Relaxed structures: Pnma PtGe(011) on C2/c Ta2O5(100)

2 cells of PtGe(011) on 3 of Ta2O5(100), with [100] along [001]; the film is strained by +1.7% and −4.3% in the plane and +2.6% along its normal. The learned potential PET-MAD placed the film on the substrate, for up to three pairs of terminations. DFT then relaxed up to 6 Å on each side of the interface, with the rest of the substrate held and the rest of the film rigid, and the same atoms of each slab alone.

The interface (32 Ge, 90 O, 32 Pt and 36 Ta atoms), relaxed in r2SCAN+rVV10:
190
Lattice="0 5.5109 0 -14.5134 0 0 0 0 44.8" pbc="T T F"
O -9.824 2.388 6.709
O -4.986 2.388 6.709
O -0.148 2.388 6.709
O -14.376 5.141 6.711
O -9.538 5.141 6.711
O -4.7 5.141 6.711
Ta -10.759 0.892 7.517
Ta -5.921 0.892 7.517
Ta -1.083 0.892 7.517
O -12.244 2.119 7.524
O -7.406 2.119 7.524
O -2.568 2.119 7.524
Ta -13.44 3.646 7.518
Ta -8.602 3.646 7.518
Ta -3.764 3.646 7.518
O -11.958 4.876 7.523
O -7.12 4.876 7.523
O -2.282 4.876 7.523
O -10.171 0.986 9.312
O -5.333 0.986 9.312
O -0.495 0.986 9.312
O -14.022 3.737 9.314
O -9.184 3.737 9.314
O -4.346 3.737 9.314
O -12.374 0.108 10.652
O -7.536 0.108 10.652
O -2.699 0.108 10.652
O -11.815 2.864 10.651
O -6.977 2.864 10.651
O -2.139 2.864 10.651
Ta -10.869 1.339 11.046
Ta -6.031 1.339 11.046
Ta -1.193 1.339 11.046
Ta -13.318 4.095 11.046
Ta -8.48 4.095 11.046
Ta -3.643 4.095 11.046
O -14.166 2.291 11.86
O -9.328 2.291 11.86
O -4.49 2.291 11.86
O -10.023 5.046 11.86
O -5.186 5.046 11.86
O -0.348 5.046 11.86
O -11.747 1.221 12.964
O -6.909 1.221 12.964
O -2.071 1.221 12.964
O -12.442 3.976 12.964
O -7.604 3.976 12.964
O -2.767 3.976 12.964
Ta -13.282 2.188 13.781
Ta -8.444 2.188 13.781
Ta -3.607 2.188 13.781
Ta -10.907 4.943 13.781
Ta -6.069 4.943 13.781
Ta -1.231 4.943 13.781
O -14.24 0.659 14.167
O -9.402 0.659 14.167
O -4.565 0.659 14.167
O -9.949 3.414 14.167
O -5.111 3.414 14.167
O -0.273 3.414 14.167
O -12.554 2.548 15.512
O -7.716 2.548 15.512
O -2.879 2.548 15.512
O -11.635 5.304 15.512
O -6.797 5.304 15.512
O -1.959 5.304 15.512
O -9.949 1.682 16.857
O -5.111 1.682 16.857
O -0.273 1.682 16.857
O -14.24 4.437 16.857
O -9.402 4.437 16.857
O -4.565 4.437 16.857
Ta -10.907 0.153 17.243
Ta -6.069 0.153 17.243
Ta -1.231 0.153 17.243
Ta -13.282 2.908 17.243
Ta -8.444 2.908 17.243
Ta -3.607 2.908 17.243
O -12.442 1.12 18.06
O -7.604 1.12 18.06
O -2.767 1.12 18.06
O -11.747 3.876 18.06
O -6.909 3.876 18.06
O -2.071 3.876 18.06
O -5.193 0.049 19.177
O -10.03 0.054 19.161
O -0.341 0.056 19.171
O -14.158 2.808 19.166
O -9.337 2.813 19.167
O -4.485 2.801 19.176
Ta -13.324 1.019 19.977
Ta -8.467 1.012 19.969
Ta -3.655 1.014 20.006
Ta -10.864 3.777 19.973
Ta -6.02 3.771 20.008
Ta -1.205 3.767 19.974
O -6.992 2.228 20.383
O -2.115 2.226 20.36
O -11.829 2.263 20.379
O -12.362 5.011 20.372
O -7.563 4.981 20.362
O -2.689 4.985 20.38
O -14.02 1.32 21.744
O -9.263 1.344 21.695
O -4.285 1.39 21.727
O -10.158 4.134 21.736
O -5.381 4.125 21.721
O -0.456 4.077 21.717
O -2.066 0.365 23.265
O -12.264 3.008 23.294
O -7.5 3.018 23.268
O -7.199 0.24 23.381
Ta -8.582 1.518 23.431
O -11.964 0.235 23.452
Ta -13.409 1.515 23.507
O -2.613 3.125 23.477
Ta -10.805 4.196 23.492
Ta -1.124 4.231 23.467
Ta -3.673 1.482 23.571
Ta -5.978 4.19 23.585
O -4.565 5.368 24.022
O -5.08 2.615 24.237
O -0.164 2.694 24.268
O -9.848 2.76 24.299
O -9.634 0.066 24.455
O -14.28 5.384 24.454
Ge -2.957 0.517 26.201
Ge -6.519 5.112 26.226
Ge -10.098 0.383 26.282
Ge -13.905 5.256 26.295
Pt -12.265 1.435 27.06
Pt -11.755 4.203 27.128
Pt -1.48 4.237 27.195
Pt -8.063 1.363 27.318
Pt -5.085 1.426 27.286
Pt -8.658 4.127 27.306
Pt -0.853 1.44 27.434
Pt -4.42 4.243 27.435
Ge -10.231 2.482 28.242
Ge -13.8 3.141 28.193
Ge -2.952 2.467 28.283
Ge -6.549 3.151 28.276
Ge -12.002 0.354 29.335
Ge -4.745 0.328 29.435
Ge -8.387 5.28 29.441
Ge -1.123 5.271 29.426
Pt -6.836 1.448 30.33
Pt -10.485 4.191 30.329
Pt -14.073 1.43 30.35
Pt -3.192 4.165 30.369
Pt -13.505 4.169 30.531
Pt -2.639 1.43 30.65
Pt -9.905 1.452 30.61
Pt -6.266 4.185 30.647
Ge -11.995 2.486 31.588
Ge -4.739 2.486 31.588
Ge -8.349 3.131 31.573
Ge -1.093 3.131 31.573
Ge -13.906 0.375 32.606
Ge -6.65 0.375 32.606
Ge -10.296 5.24 32.625
Ge -3.039 5.24 32.625
Pt -8.726 1.458 33.584
Pt -1.469 1.458 33.584
Pt -12.365 4.158 33.601
Pt -5.108 4.158 33.601
Pt -8.268 4.235 33.841
Pt -1.011 4.235 33.841
Pt -11.896 1.384 33.852
Pt -4.64 1.384 33.852
Ge -13.945 2.559 34.83
Ge -6.688 2.559 34.83
Ge -10.305 3.051 34.826
Ge -3.048 3.051 34.826
Ge -8.536 0.377 35.944
Ge -1.279 0.377 35.944
Ge -12.167 5.228 35.953
Ge -4.91 5.228 35.953
Pt -10.636 1.468 36.86
Pt -3.379 1.468 36.86
Pt -14.268 4.137 36.867
Pt -7.012 4.137 36.867
Pt -13.7 1.414 37.002
Pt -6.443 1.414 37.002
Pt -10.07 4.191 37.001
Pt -2.813 4.191 37.001
Ge -8.562 2.385 37.997
Ge -1.305 2.385 37.997
Ge -12.186 3.214 37.997
Ge -4.93 3.214 37.997

The strained slab of Pnma PtGe(011) alone (32 Ge and 32 Pt atoms), relaxed in r2SCAN+rVV10:
64
Lattice="0 5.5109 0 -14.5134 0 0 0 0 25.6" pbc="T T F"
Ge -10.223 0.417 6.89
Ge -2.967 0.417 6.89
Ge -13.854 5.171 6.891
Ge -6.597 5.171 6.891
Pt -12.357 1.404 7.955
Pt -5.101 1.404 7.955
Pt -8.731 4.181 7.959
Pt -1.474 4.181 7.959
Pt -8.088 1.374 8.109
Pt -0.832 1.374 8.108
Pt -11.714 4.211 8.105
Pt -4.457 4.211 8.105
Ge -10.223 2.425 8.928
Ge -2.966 2.424 8.928
Ge -13.85 3.161 8.921
Ge -6.594 3.161 8.921
Ge -12.068 0.309 10.115
Ge -4.811 0.309 10.115
Ge -8.449 5.273 10.12
Ge -1.192 5.273 10.12
Pt -14.147 1.422 11.062
Pt -6.89 1.422 11.062
Pt -10.521 4.159 11.081
Pt -3.265 4.159 11.081
Pt -9.965 1.428 11.321
Pt -2.708 1.428 11.321
Pt -13.585 4.155 11.313
Pt -6.328 4.155 11.313
Ge -12.061 2.467 12.294
Ge -4.804 2.467 12.294
Ge -8.415 3.113 12.279
Ge -1.159 3.113 12.279
Ge -13.973 0.357 13.312
Ge -6.716 0.357 13.312
Ge -10.362 5.222 13.331
Ge -3.105 5.222 13.331
Pt -8.791 1.44 14.289
Pt -1.535 1.44 14.289
Pt -12.431 4.139 14.307
Pt -5.174 4.139 14.307
Pt -8.334 4.217 14.547
Pt -1.077 4.217 14.547
Pt -11.962 1.366 14.557
Pt -4.706 1.366 14.557
Ge -14.011 2.541 15.535
Ge -6.754 2.541 15.535
Ge -10.371 3.033 15.532
Ge -3.114 3.033 15.532
Ge -8.602 0.359 16.65
Ge -1.345 0.359 16.65
Ge -12.233 5.21 16.659
Ge -4.976 5.21 16.659
Pt -10.702 1.449 17.565
Pt -3.445 1.449 17.565
Pt -14.334 4.119 17.572
Pt -7.078 4.119 17.572
Pt -13.766 1.396 17.707
Pt -6.509 1.396 17.707
Pt -10.136 4.173 17.706
Pt -2.879 4.173 17.706
Ge -8.628 2.367 18.703
Ge -1.371 2.367 18.703
Ge -12.252 3.196 18.703
Ge -4.996 3.196 18.703
